Relaxed structures from a DFT study of the CsCl-type RhAl(110) / 4 atomic planes of rock-salt TiN(001) / CsCl-type RhAl(110) junction

They can include metastable forms and reference structures, such as a clean host or a free molecule. Learned potentials proposed many of the starting structures, and made any amorphous part.

The stack (Al70N40Rh70Ti40), relaxed in r2SCAN under constraints:
220
Lattice="4.2189 0 0 0 20.9536 0 0 0 42" pbc="T T F"
Rh 3.174 0.42 6.5
Al 1.065 1.916 6.5
Rh 3.174 3.413 6.5
Al 1.065 4.91 6.5
Rh 3.174 6.406 6.5
Al 1.065 7.903 6.5
Rh 3.174 9.4 6.5
Al 1.065 10.897 6.5
Rh 3.174 12.393 6.5
Al 1.065 13.89 6.5
Rh 3.174 15.387 6.5
Al 1.065 16.883 6.5
Rh 3.174 18.38 6.5
Al 1.065 19.877 6.5
Rh 1.065 0.42 8.601
Al 3.174 1.916 8.601
Rh 1.065 3.413 8.601
Al 3.174 4.91 8.601
Rh 1.065 6.406 8.601
Al 3.174 7.903 8.601
Rh 1.065 9.4 8.601
Al 3.174 10.897 8.601
Rh 1.065 12.393 8.601
Al 3.174 13.89 8.601
Rh 1.065 15.387 8.601
Al 3.174 16.883 8.601
Rh 1.065 18.38 8.601
Al 3.174 19.877 8.601
Al 1.065 10.918 10.649
Al 1.065 19.858 10.645
Rh 3.174 0.437 10.657
Al 1.065 1.956 10.682
Al 1.065 4.908 10.735
Rh 3.174 6.379 10.743
Al 1.065 7.866 10.678
Rh 3.174 9.386 10.655
Rh 3.174 12.426 10.676
Al 1.065 13.92 10.714
Al 1.065 16.849 10.712
Rh 3.175 18.348 10.672
Rh 3.174 3.438 10.752
Rh 3.174 15.384 10.762
Rh 1.065 0.425 12.657
Rh 1.065 9.396 12.656
Al 3.175 10.927 12.7
Rh 1.065 12.418 12.73
Rh 1.065 18.356 12.718
Al 3.174 19.849 12.694
Al 3.174 1.956 12.804
Al 3.175 7.867 12.786
Rh 1.065 3.44 12.895
Rh 1.065 6.381 12.876
Al 3.174 13.923 12.913
Rh 1.065 15.383 12.94
Al 3.174 16.847 12.9
Al 3.175 4.909 13.025
Rh 3.174 0.383 14.713
Rh 3.175 9.43 14.71
Al 1.065 10.862 14.716
Al 1.065 19.899 14.709
Al 1.064 1.76 14.826
Al 1.066 8.048 14.814
Rh 3.173 12.372 14.813
Rh 3.176 18.4 14.801
Rh 3.173 3.301 15.13
Rh 3.177 6.515 15.073
Al 1.065 13.705 15.149
Al 1.066 17.062 15.086
Al 1.065 4.935 15.235
Rh 3.175 15.397 15.211
Ti 3.176 0.708 17.153
Ti 3.174 9.18 17.152
N 1.066 4.954 17.343
Ti 3.175 13.294 17.35
Ti 3.175 17.566 17.331
N 3.176 2.845 17.442
Ti 3.175 4.96 17.445
N 1.065 13.346 17.381
N 3.175 15.429 17.45
N 1.066 17.514 17.421
N 1.066 0.748 17.501
Ti 1.066 2.832 17.477
Ti 1.065 7.077 17.504
N 3.175 7.069 17.489
N 1.065 9.152 17.526
Ti 1.066 15.435 17.48
Ti 1.065 11.231 17.564
N 3.175 11.2 17.627
Ti 1.066 19.615 17.574
N 3.176 19.645 17.632
N 1.066 2.859 19.525
Ti 1.066 4.951 19.488
N 3.175 4.954 19.508
Ti 1.066 13.346 19.522
N 3.176 13.329 19.52
N 1.066 15.427 19.522
N 3.175 17.528 19.539
Ti 1.066 0.776 19.578
N 3.176 0.761 19.595
Ti 3.176 2.808 19.601
N 1.065 7.045 19.567
Ti 3.175 7.096 19.621
Ti 1.065 9.134 19.614
N 3.175 9.142 19.628
N 1.066 11.239 19.611
Ti 3.175 11.205 19.646
Ti 3.175 15.432 19.598
Ti 1.066 17.506 19.563
N 1.066 19.619 19.621
Ti 3.175 19.648 19.649
Ti 1.066 2.89 21.659
N 3.175 2.856 21.694
N 1.066 4.953 21.676
Ti 3.176 4.961 21.69
Ti 1.066 7 21.683
N 3.176 7.05 21.736
Ti 1.065 11.287 21.704
N 1.065 13.335 21.711
Ti 3.175 13.318 21.727
Ti 1.066 15.401 21.655
N 3.175 15.43 21.683
Ti 3.175 17.543 21.739
Ti 1.066 19.615 21.706
Ti 3.175 0.749 21.783
N 1.066 0.766 21.785
N 1.066 9.141 21.796
Ti 3.175 9.145 21.817
N 3.175 11.236 21.781
N 1.066 17.521 21.764
N 3.175 19.622 21.782
N 1.066 2.897 23.679
Ti 3.176 2.864 23.741
N 1.066 15.405 23.672
Ti 3.175 15.434 23.73
N 3.175 4.943 23.778
N 1.066 7.026 23.81
Ti 3.176 7.019 23.8
Ti 3.175 11.263 23.828
N 3.175 13.347 23.804
Ti 3.175 19.612 23.824
N 3.176 0.749 23.926
Ti 1.066 9.135 23.86
N 1.065 11.251 23.864
N 3.175 17.533 23.88
N 1.066 19.62 23.855
Ti 1.066 0.801 23.952
N 3.175 9.141 23.962
Ti 1.066 17.483 23.979
Ti 1.067 4.917 24.153
Ti 1.064 13.388 24.151
Al 3.175 9.165 26.07
Rh 1.066 19.659 26.094
Al 3.176 0.4 26.15
Rh 1.064 7.591 26.239
Rh 1.068 10.802 26.172
Al 3.175 17.998 26.229
Rh 1.067 1.733 26.49
Al 3.175 6.058 26.493
Al 3.176 12.344 26.477
Rh 1.065 16.658 26.505
Al 3.176 3.243 26.588
Rh 1.066 4.676 26.596
Rh 1.067 13.721 26.591
Al 3.176 15.16 26.596
Al 1.066 9.195 28.282
Al 1.066 0.182 28.39
Rh 3.176 7.723 28.432
Rh 3.176 10.664 28.409
Al 1.066 18.212 28.407
Rh 3.176 19.675 28.366
Al 1.066 6.237 28.521
Al 1.066 12.148 28.5
Rh 3.176 1.686 28.573
Al 1.066 3.177 28.604
Rh 3.176 4.708 28.65
Rh 3.176 13.679 28.647
Al 1.066 15.208 28.611
Rh 3.175 16.701 28.588
Rh 1.066 19.674 30.543
Al 3.176 0.185 30.591
Rh 1.067 1.678 30.628
Al 3.176 6.238 30.628
Rh 1.066 7.725 30.564
Al 3.176 9.196 30.57
Rh 1.066 10.666 30.553
Al 3.176 12.148 30.622
Rh 1.066 13.667 30.648
Rh 1.066 16.71 30.633
Al 3.176 18.209 30.594
Al 3.176 3.186 30.655
Rh 1.066 4.718 30.65
Al 3.176 15.199 30.66
Al 1.066 0.214 32.704
Rh 3.176 1.711 32.704
Al 1.066 3.208 32.704
Rh 3.176 4.704 32.704
Al 1.066 6.201 32.704
Rh 3.176 7.698 32.704
Al 1.066 9.194 32.704
Rh 3.176 10.691 32.704
Al 1.066 12.188 32.704
Rh 3.176 13.684 32.704
Al 1.066 15.181 32.704
Rh 3.176 16.678 32.704
Al 1.066 18.174 32.704
Rh 3.176 19.671 32.704
Al 3.176 0.214 34.805
Rh 1.066 1.711 34.805
Al 3.176 3.208 34.805
Rh 1.066 4.704 34.805
Al 3.176 6.201 34.805
Rh 1.066 7.698 34.805
Al 3.176 9.194 34.805
Rh 1.066 10.691 34.805
Al 3.176 12.188 34.805
Rh 1.066 13.684 34.805
Al 3.176 15.181 34.805
Rh 1.066 16.678 34.805
Al 3.176 18.174 34.805
Rh 1.066 19.671 34.805

The stack (Al70N40Rh70Ti40), relaxed in r2SCAN under constraints:
220
Lattice="4.2189 0 0 0 20.9536 0 0 0 42" pbc="T T F"
Rh 2.109 0 6.5
Al 0 1.497 6.5
Rh 2.109 2.993 6.5
Al 0 4.49 6.5
Rh 2.109 5.987 6.5
Al 0 7.483 6.5
Rh 2.109 8.98 6.5
Al 0 10.477 6.5
Rh 2.109 11.973 6.5
Al 0 13.47 6.5
Rh 2.109 14.967 6.5
Al 0 16.464 6.5
Rh 2.109 17.96 6.5
Al 0 19.457 6.5
Rh 0 0 8.601
Al 2.109 1.497 8.601
Rh 0 2.993 8.601
Al 2.109 4.49 8.601
Rh 0 5.987 8.601
Al 2.109 7.483 8.601
Rh 0 8.98 8.601
Al 2.109 10.477 8.601
Rh 0 11.973 8.601
Al 2.109 13.47 8.601
Rh 0 14.967 8.601
Al 2.109 16.464 8.601
Rh 0 17.96 8.601
Al 2.109 19.457 8.601
Al 0 1.518 10.642
Al 0 10.458 10.642
Rh 2.109 3.027 10.671
Al 0 4.523 10.705
Al 0 7.45 10.706
Rh 2.11 8.948 10.671
Rh 2.11 11.99 10.658
Al 0 13.51 10.683
Al 0 16.463 10.745
Al 0 19.417 10.68
Rh 2.109 20.938 10.655
Rh 2.11 5.987 10.758
Rh 2.11 14.993 10.761
Rh 2.109 17.933 10.758
Rh 0 0.003 12.649
Al 2.11 1.535 12.69
Rh 0 3.023 12.718
Rh 0.001 8.954 12.716
Al 2.11 10.441 12.694
Rh 0 11.971 12.655
Al 2.11 13.502 12.811
Al 2.11 19.426 12.803
Al 2.11 4.526 12.902
Rh 0 5.985 12.929
Al 2.11 7.448 12.898
Rh 0 14.993 12.909
Rh 0 17.936 12.902
Al 2.11 16.465 13.059
Rh 2.11 0.064 14.705
Al 0 1.483 14.699
Al 0 10.487 14.708
Rh 2.109 11.911 14.713
Rh 2.109 2.984 14.808
Rh 2.111 8.989 14.811
Al 0 13.29 14.816
Al 0.001 19.638 14.809
Al 0 4.319 15.108
Al 0.001 7.647 15.061
Rh 2.111 18.132 15.138
Rh 2.11 5.991 15.207
Rh 2.109 14.8 15.155
Al 0.001 16.474 15.208
Ti 2.111 12.231 17.165
Ti 2.11 20.724 17.16
Ti 2.111 3.886 17.349
Ti 2.111 8.15 17.349
N 0.001 3.941 17.41
N 2.111 6.019 17.434
N 0.001 8.091 17.448
Ti 0.002 14.355 17.446
N 2.111 14.374 17.399
N 0.001 16.483 17.36
Ti 2.111 16.487 17.444
N 2.11 18.593 17.418
Ti 0.002 1.822 17.521
Ti 0.001 6.024 17.477
Ti 0.001 10.189 17.55
N 0.001 12.279 17.51
Ti 0 18.608 17.453
N 0.002 20.687 17.508
N 2.111 1.792 17.601
N 2.111 10.22 17.636
N 2.111 3.916 19.501
N 0.001 6.014 19.532
Ti 2.111 6.015 19.539
N 0.002 14.387 19.516
Ti 2.111 14.353 19.524
Ti 0.001 16.482 19.529
N 2.111 16.484 19.483
N 0.001 18.583 19.524
N 0.001 1.821 19.576
Ti 2.111 1.802 19.603
Ti 0.001 3.925 19.566
Ti 0.001 8.098 19.588
N 2.111 8.108 19.554
N 0.002 10.201 19.614
Ti 0.002 12.306 19.581
N 2.111 12.299 19.594
Ti 2.111 18.611 19.554
Ti 0.001 20.67 19.582
N 2.111 20.675 19.592
Ti 2.111 10.223 19.655
Ti 2.111 16.468 21.618
Ti 0.001 1.812 21.71
N 0.001 3.917 21.7
Ti 2.111 3.936 21.674
Ti 0.002 6.021 21.693
N 2.111 6.016 21.682
N 0.002 8.108 21.749
Ti 2.111 8.08 21.718
Ti 0.002 10.21 21.745
Ti 2.111 12.338 21.749
Ti 0.001 14.384 21.692
N 2.111 14.392 21.679
N 0.001 16.49 21.658
Ti 0.002 18.593 21.684
N 2.111 18.582 21.718
N 0.001 20.676 21.742
Ti 2.111 20.674 21.735
N 2.111 1.821 21.775
N 2.111 10.207 21.789
N 0.001 12.304 21.757
N 2.111 16.471 23.637
N 2.111 3.946 23.675
Ti 0.001 16.502 23.721
Ti 0.001 3.916 23.755
N 0.001 6.005 23.766
Ti 0.002 8.084 23.821
Ti 2.111 10.204 23.829
Ti 0.001 12.336 23.827
N 0.001 14.412 23.764
N 0.001 18.598 23.822
Ti 0.002 20.664 23.797
N 2.111 20.671 23.841
N 0.002 1.795 23.867
Ti 2.111 1.851 23.923
N 2.111 8.098 23.854
N 0.001 10.209 23.913
N 2.111 12.318 23.874
Ti 2.111 18.539 23.931
Ti 2.111 5.968 24.116
Ti 2.11 14.461 24.109
Rh 2.111 8.568 26.141
Al 0.002 10.222 26.066
Rh 2.112 11.896 26.118
Rh 2.111 20.706 26.068
Al 0.002 1.428 26.159
Al 0.002 19.055 26.225
Rh 2.113 2.762 26.465
Al 0.002 7.062 26.467
Al 0.003 13.408 26.456
Rh 2.111 17.71 26.465
Al 0.002 4.264 26.575
Rh 2.111 5.683 26.571
Rh 2.112 14.787 26.56
Al 0.002 16.213 26.566
Al 2.112 10.234 28.216
Rh 0.002 20.715 28.347
Al 2.112 1.22 28.371
Rh 0.002 8.763 28.374
Rh 0.002 11.706 28.365
Al 2.112 19.251 28.379
Al 2.112 7.272 28.473
Al 2.112 13.196 28.462
Rh 0.003 2.722 28.555
Al 2.112 4.21 28.584
Rh 0.002 5.742 28.626
Rh 0.002 14.727 28.619
Al 2.112 16.257 28.581
Rh 0.002 17.745 28.56
Rh 2.112 8.765 30.517
Al 0.002 10.236 30.53
Rh 2.112 11.706 30.513
Rh 2.112 20.712 30.516
Al 0.002 1.223 30.569
Rh 2.112 2.718 30.603
Al 0.002 4.227 30.632
Rh 2.112 5.76 30.62
Al 0.002 7.281 30.595
Al 0.002 13.188 30.59
Rh 2.112 14.708 30.616
Al 0.002 16.239 30.633
Rh 2.111 17.75 30.604
Al 0.002 19.249 30.569
Al 2.112 1.255 32.673
Rh 0.002 2.751 32.673
Al 2.112 4.248 32.673
Rh 0.002 5.745 32.673
Al 2.112 7.241 32.673
Rh 0.002 8.738 32.673
Al 2.112 10.235 32.673
Rh 0.002 11.731 32.673
Al 2.112 13.228 32.673
Rh 0.002 14.725 32.673
Al 2.112 16.222 32.673
Rh 0.002 17.718 32.673
Al 2.112 19.215 32.673
Rh 0.002 20.712 32.673
Al 0.002 1.255 34.774
Rh 2.112 2.751 34.774
Al 0.002 4.248 34.774
Rh 2.112 5.745 34.774
Al 0.002 7.241 34.774
Rh 2.112 8.738 34.774
Al 0.002 10.235 34.774
Rh 2.112 11.731 34.774
Al 0.002 13.228 34.774
Rh 2.112 14.725 34.774
Al 0.002 16.222 34.774
Rh 2.112 17.718 34.774
Al 0.002 19.215 34.774
Rh 2.112 20.712 34.774

The stack (Al70N40Rh70Ti40), relaxed in r2SCAN under constraints:
220
Lattice="4.2189 0 0 0 20.9536 0 0 0 42" pbc="T T F"
Rh 2.109 0 6.5
Al 0 1.497 6.5
Rh 2.109 2.993 6.5
Al 0 4.49 6.5
Rh 2.109 5.987 6.5
Al 0 7.483 6.5
Rh 2.109 8.98 6.5
Al 0 10.477 6.5
Rh 2.109 11.973 6.5
Al 0 13.47 6.5
Rh 2.109 14.967 6.5
Al 0 16.464 6.5
Rh 2.109 17.96 6.5
Al 0 19.457 6.5
Rh 0 0 8.601
Al 2.109 1.497 8.601
Rh 0 2.993 8.601
Al 2.109 4.49 8.601
Rh 0 5.987 8.601
Al 2.109 7.483 8.601
Rh 0 8.98 8.601
Al 2.109 10.477 8.601
Rh 0 11.973 8.601
Al 2.109 13.47 8.601
Rh 0 14.967 8.601
Al 2.109 16.464 8.601
Rh 0 17.96 8.601
Al 2.109 19.457 8.601
Al 0 4.51 10.642
Al 0 13.45 10.642
Al 0 1.457 10.682
Rh 2.109 2.977 10.655
Rh 2.109 6.02 10.67
Al 0 7.517 10.707
Al 0 10.443 10.706
Rh 2.11 11.941 10.67
Rh 2.11 14.984 10.655
Al 0 16.504 10.682
Al 0 19.457 10.746
Rh 2.11 8.98 10.759
Rh 2.11 17.986 10.761
Rh 2.109 20.927 10.761
Rh 0 2.996 12.651
Al 2.11 4.526 12.689
Rh 0 6.016 12.716
Rh 0.001 11.945 12.715
Al 2.11 13.434 12.689
Rh 0 14.964 12.651
Al 2.11 1.466 12.809
Al 2.11 16.494 12.809
Al 2.11 7.519 12.9
Rh 0 8.98 12.932
Al 2.11 10.441 12.899
Rh 0 17.985 12.908
Rh 0 20.928 12.908
Al 2.11 19.457 13.064
Rh 2.11 3.059 14.709
Al 0 4.478 14.7
Al 0.001 13.482 14.7
Rh 2.11 14.901 14.709
Al 0.001 1.68 14.811
Rh 2.109 5.974 14.804
Rh 2.111 11.986 14.803
Al 0 16.279 14.812
Al 0 7.307 15.096
Al 0.001 10.652 15.093
Rh 2.111 0.176 15.154
Rh 2.11 8.98 15.209
Rh 2.109 17.784 15.155
Al 0.001 19.457 15.205
Ti 2.11 2.752 17.167
Ti 2.111 15.211 17.168
Ti 2.11 6.846 17.346
Ti 2.111 11.117 17.344
Ti 0 0.631 17.449
N 2.11 0.613 17.402
N 0.001 6.907 17.41
N 2.11 8.981 17.421
N 0.001 11.056 17.411
Ti 0.002 17.331 17.45
N 2.111 17.349 17.403
N 0.001 19.458 17.365
Ti 2.11 19.458 17.445
N 0.001 2.707 17.511
Ti 0.001 4.797 17.527
Ti 0.001 8.982 17.462
Ti 0.001 13.166 17.528
N 0.001 15.256 17.511
N 2.11 4.767 17.618
N 2.111 13.196 17.618
N 0.001 0.603 19.517
Ti 2.11 0.634 19.53
N 2.111 6.887 19.511
N 0.001 8.981 19.518
Ti 2.11 8.981 19.523
N 2.11 11.076 19.511
Ti 2.111 17.329 19.531
N 0.001 17.36 19.518
Ti 0.001 19.458 19.543
N 2.11 19.458 19.481
Ti 0.001 2.688 19.587
N 2.11 2.693 19.592
N 0.001 4.791 19.593
Ti 2.111 4.767 19.628
Ti 0.001 6.894 19.56
Ti 0.001 11.068 19.56
N 0.001 13.172 19.592
Ti 2.111 13.195 19.627
Ti 0.001 15.274 19.588
N 2.111 15.27 19.593
N 2.11 8.981 21.642
Ti 2.11 19.459 21.615
Ti 0.001 0.613 21.684
N 2.111 0.6 21.694
Ti 2.11 2.663 21.745
Ti 0.001 4.789 21.735
N 0.001 6.887 21.712
Ti 2.11 6.909 21.691
Ti 0.001 8.981 21.689
N 0.001 11.075 21.711
Ti 2.111 11.053 21.691
Ti 0.001 13.173 21.734
Ti 2.111 15.298 21.746
Ti 0.001 17.35 21.684
N 2.11 17.363 21.696
N 0.001 19.458 21.653
N 0.001 2.692 21.754
N 2.11 4.789 21.785
N 2.111 13.173 21.786
N 0.001 15.27 21.754
N 2.111 19.459 23.64
N 2.111 6.938 23.715
N 2.11 11.024 23.71
Ti 0.001 19.458 23.694
N 0.001 0.593 23.779
Ti 0.002 2.663 23.814
Ti 4.218 6.9 23.791
N 0.001 8.981 23.758
Ti 0.003 11.063 23.788
Ti 0.001 15.299 23.814
N 0.001 17.368 23.781
N 2.11 2.68 23.866
N 0.001 4.774 23.9
Ti 2.11 4.81 23.871
N 0.001 13.189 23.899
Ti 2.111 13.151 23.875
N 2.111 15.282 23.865
Ti 2.111 0.538 24.072
Ti 2.11 17.424 24.065
Ti 2.111 8.982 24.161
Rh 2.109 2.937 26.117
Al 0.002 4.627 26.096
Al 0.001 13.348 26.097
Rh 2.112 15.04 26.115
Al 0.001 1.363 26.413
Rh 2.112 6.036 26.396
Rh 2.11 11.949 26.406
Al 0.002 16.618 26.405
Al 0.002 7.576 26.548
Rh 2.112 17.994 26.536
Rh 2.11 20.94 26.539
Rh 2.111 8.992 26.606
Al 0.001 10.41 26.552
Al 0.002 19.468 26.595
Al 2.111 4.488 28.344
Al 2.111 13.495 28.35
Rh 0.002 3.023 28.399
Rh 0.002 14.959 28.398
Al 2.111 1.547 28.459
Rh 0.002 5.976 28.522
Rh 0.001 12.006 28.528
Al 2.111 16.435 28.455
Rh 0.001 0.022 28.624
Al 2.111 7.458 28.574
Al 2.111 10.523 28.577
Rh 0.002 17.959 28.622
Al 2.111 19.466 28.609
Rh 0.002 8.991 28.656
Rh 2.111 0.034 30.645
Al 0.002 1.545 30.616
Rh 2.111 3.018 30.554
Al 0.002 4.488 30.591
Rh 2.112 5.967 30.611
Al 0.002 7.466 30.649
Rh 2.111 12.014 30.613
Al 0.002 13.495 30.593
Rh 2.111 14.964 30.554
Al 0.002 16.436 30.615
Rh 2.111 17.947 30.644
Rh 2.111 8.99 30.658
Al 0.002 10.515 30.65
Al 0.002 19.467 30.669
Rh 0.002 0.011 32.712
Al 2.111 1.507 32.712
Rh 0.002 3.004 32.712
Al 2.111 4.501 32.712
Rh 0.002 5.997 32.712
Al 2.111 7.494 32.712
Rh 0.002 8.991 32.712
Al 2.111 10.487 32.712
Rh 0.002 11.984 32.712
Al 2.111 13.481 32.712
Rh 0.002 14.978 32.712
Al 2.111 16.474 32.712
Rh 0.002 17.971 32.712
Al 2.111 19.468 32.712
Rh 2.111 0.011 34.813
Al 0.002 1.507 34.813
Rh 2.111 3.004 34.813
Al 0.002 4.501 34.813
Rh 2.111 5.997 34.813
Al 0.002 7.494 34.813
Rh 2.111 8.991 34.813
Al 0.002 10.487 34.813
Rh 2.111 11.984 34.813
Al 0.002 13.481 34.813
Rh 2.111 14.978 34.813
Al 0.002 16.474 34.813
Rh 2.111 17.971 34.813
Al 0.002 19.468 34.813

The stack (Al69N40Rh69Ti40), relaxed in r2SCAN under constraints:
218
Lattice="4.2189 0 0 0 20.9536 0 0 0 42" pbc="T T F"
Rh 2.109 0 6.5
Al 0 1.497 6.5
Rh 2.109 2.993 6.5
Al 0 4.49 6.5
Rh 2.109 5.987 6.5
Al 0 7.483 6.5
Rh 2.109 8.98 6.5
Al 0 10.477 6.5
Rh 2.109 11.973 6.5
Al 0 13.47 6.5
Rh 2.109 14.967 6.5
Al 0 16.464 6.5
Rh 2.109 17.96 6.5
Al 0 19.457 6.5
Rh 0 0 8.601
Al 2.109 1.497 8.601
Rh 0 2.993 8.601
Al 2.109 4.49 8.601
Rh 0 5.987 8.601
Al 2.109 7.483 8.601
Rh 0 8.98 8.601
Al 2.109 10.477 8.601
Rh 0 11.973 8.601
Al 2.109 13.47 8.601
Rh 0 14.967 8.601
Al 2.109 16.464 8.601
Rh 0 17.96 8.601
Al 2.109 19.457 8.601
Rh 2.109 11.943 10.627
Al 0 13.49 10.61
Rh 2.109 15.019 10.638
Rh 2.109 0.004 10.714
Al 0 1.47 10.673
Rh 2.109 2.987 10.658
Al 0 4.49 10.704
Rh 2.109 8.926 10.746
Al 0 10.41 10.659
Al 0 16.54 10.687
Rh 2.11 5.974 10.772
Al 0 7.435 10.763
Rh 2.109 18.006 10.752
Al 0 19.493 10.77
Rh 0 11.959 12.591
Al 2.109 13.502 12.606
Rh 0 15.007 12.642
Rh 0 2.978 12.676
Rh 0 0.044 12.818
Al 2.109 10.425 12.765
Al 2.109 16.535 12.829
Al 2.109 1.565 12.866
Al 2.109 4.383 12.866
Rh 4.218 5.93 12.928
Rh 4.218 8.919 12.881
Rh 4.218 18.005 12.917
Al 2.109 7.416 13.029
Al 2.109 19.53 12.962
Rh 2.109 12.055 14.611
Al 4.218 13.463 14.594
Rh 2.108 14.931 14.681
Al 4.217 3.961 14.838
Al 4.218 10.691 14.773
Rh 2.11 0.232 14.95
Al 4.218 16.264 14.959
Al 4.218 19.708 15.029
Rh 2.108 5.629 15.078
Al 4.218 7.465 15.063
Rh 2.109 9.194 15.077
Rh 2.108 17.885 15.112
N 4.217 3.227 16.754
Ti 4.218 1.04 16.984
N 2.108 1.074 16.98
Ti 2.108 3.197 16.982
Ti 2.107 11.643 17.048
N 2.108 5.351 17.15
Ti 4.217 5.392 17.125
N 4.217 7.451 17.135
N 4.218 19.871 17.13
Ti 2.108 7.455 17.241
Ti 2.108 15.701 17.172
Ti 2.108 19.874 17.186
N 2.107 9.532 17.287
Ti 4.216 9.532 17.31
N 4.217 11.598 17.33
N 4.217 15.755 17.255
N 2.108 17.815 17.281
Ti 4.218 17.803 17.296
Ti 4.217 13.68 17.389
N 2.108 13.651 17.471
N 2.108 3.196 19.045
Ti 4.217 3.194 19.014
N 4.217 1.1 19.076
Ti 2.108 1.1 19.172
Ti 2.108 5.289 19.248
N 4.217 5.291 19.173
N 2.108 19.951 19.231
Ti 4.217 19.964 19.248
N 2.107 7.407 19.286
Ti 4.217 7.389 19.286
Ti 2.108 9.535 19.429
N 4.217 9.494 19.376
N 2.107 11.577 19.405
Ti 4.217 11.585 19.403
N 4.217 13.67 19.418
N 2.108 15.762 19.364
Ti 4.217 15.757 19.394
Ti 2.108 17.836 19.411
N 4.218 17.852 19.354
Ti 2.108 13.647 19.476
N 4.217 3.19 21.206
N 2.108 1.116 21.284
Ti 4.217 1.162 21.266
Ti 2.108 3.19 21.279
Ti 4.217 5.22 21.316
N 2.108 5.271 21.33
Ti 2.108 7.367 21.435
Ti 2.107 19.981 21.393
N 4.217 19.984 21.437
N 4.218 7.363 21.474
N 2.107 9.467 21.524
Ti 4.217 9.48 21.486
Ti 4.217 13.671 21.524
N 2.108 17.881 21.496
Ti 4.217 17.874 21.453
Ti 2.108 11.566 21.595
N 4.217 11.565 21.601
N 2.108 13.674 21.591
Ti 2.108 15.778 21.56
N 4.217 15.782 21.581
N 4.217 1.187 23.286
N 4.217 5.19 23.331
Ti 2.107 1.145 23.353
N 2.108 3.185 23.389
Ti 2.108 5.233 23.388
N 4.218 13.676 23.522
Ti 2.108 17.933 23.539
N 2.107 7.332 23.608
Ti 4.217 7.281 23.635
Ti 2.107 9.421 23.569
N 4.217 9.418 23.609
Ti 2.108 13.681 23.626
N 4.217 17.932 23.584
N 2.108 20.013 23.572
Ti 4.217 20.065 23.612
N 2.107 11.525 23.691
N 2.108 15.834 23.677
Ti 4.217 11.594 23.812
Ti 4.217 15.77 23.77
Ti 4.217 3.183 23.867
Al 2.107 7.517 25.831
Rh 4.217 9.211 25.847
Rh 4.217 18.101 25.825
Al 2.108 19.79 25.841
Al 2.108 10.853 26.046
Al 2.107 16.44 25.996
Rh 4.218 0.193 26.141
Rh 4.215 6.155 26.146
Al 2.108 1.733 26.232
Al 2.107 4.612 26.242
Rh 4.217 3.173 26.285
Rh 4.217 12.184 26.322
Rh 4.216 15.117 26.3
Al 2.107 13.646 26.41
Al 4.216 7.679 28.09
Rh 2.107 9.148 28.113
Rh 2.108 18.15 28.099
Al 4.217 19.62 28.085
Al 4.216 10.609 28.187
Al 4.217 16.691 28.168
Rh 2.108 0.164 28.257
Al 4.217 1.644 28.284
Al 4.217 4.7 28.286
Rh 2.107 6.182 28.258
Rh 2.107 3.171 28.354
Rh 2.107 12.127 28.371
Al 4.217 13.656 28.367
Rh 2.107 15.178 28.359
Rh 4.217 0.153 30.341
Rh 4.216 6.192 30.342
Al 2.107 7.675 30.311
Rh 4.217 9.144 30.282
Al 2.107 10.613 30.348
Al 2.107 16.688 30.342
Rh 4.217 18.155 30.275
Al 2.107 19.623 30.306
Al 2.107 1.652 30.367
Rh 4.217 3.172 30.374
Al 2.107 4.693 30.367
Rh 4.217 12.126 30.382
Al 2.107 13.654 30.394
Rh 4.217 15.178 30.379
Rh 2.107 0.18 32.438
Al 4.217 1.677 32.438
Rh 2.107 3.173 32.438
Al 4.217 4.67 32.438
Rh 2.107 6.167 32.438
Al 4.217 7.663 32.438
Rh 2.107 9.16 32.438
Al 4.217 10.657 32.438
Rh 2.107 12.154 32.438
Al 4.217 13.65 32.438
Rh 2.107 15.147 32.438
Al 4.217 16.644 32.438
Rh 2.107 18.14 32.438
Al 4.217 19.637 32.438
Rh 4.217 0.18 34.539
Al 2.107 1.677 34.539
Rh 4.217 3.173 34.539
Al 2.107 4.67 34.539
Rh 4.217 6.167 34.539
Al 2.107 7.663 34.539
Rh 4.217 9.16 34.539
Al 2.107 10.657 34.539
Rh 4.217 12.154 34.539
Al 2.107 13.65 34.539
Rh 4.217 15.147 34.539
Al 2.107 16.644 34.539
Rh 4.217 18.14 34.539
Al 2.107 19.637 34.539
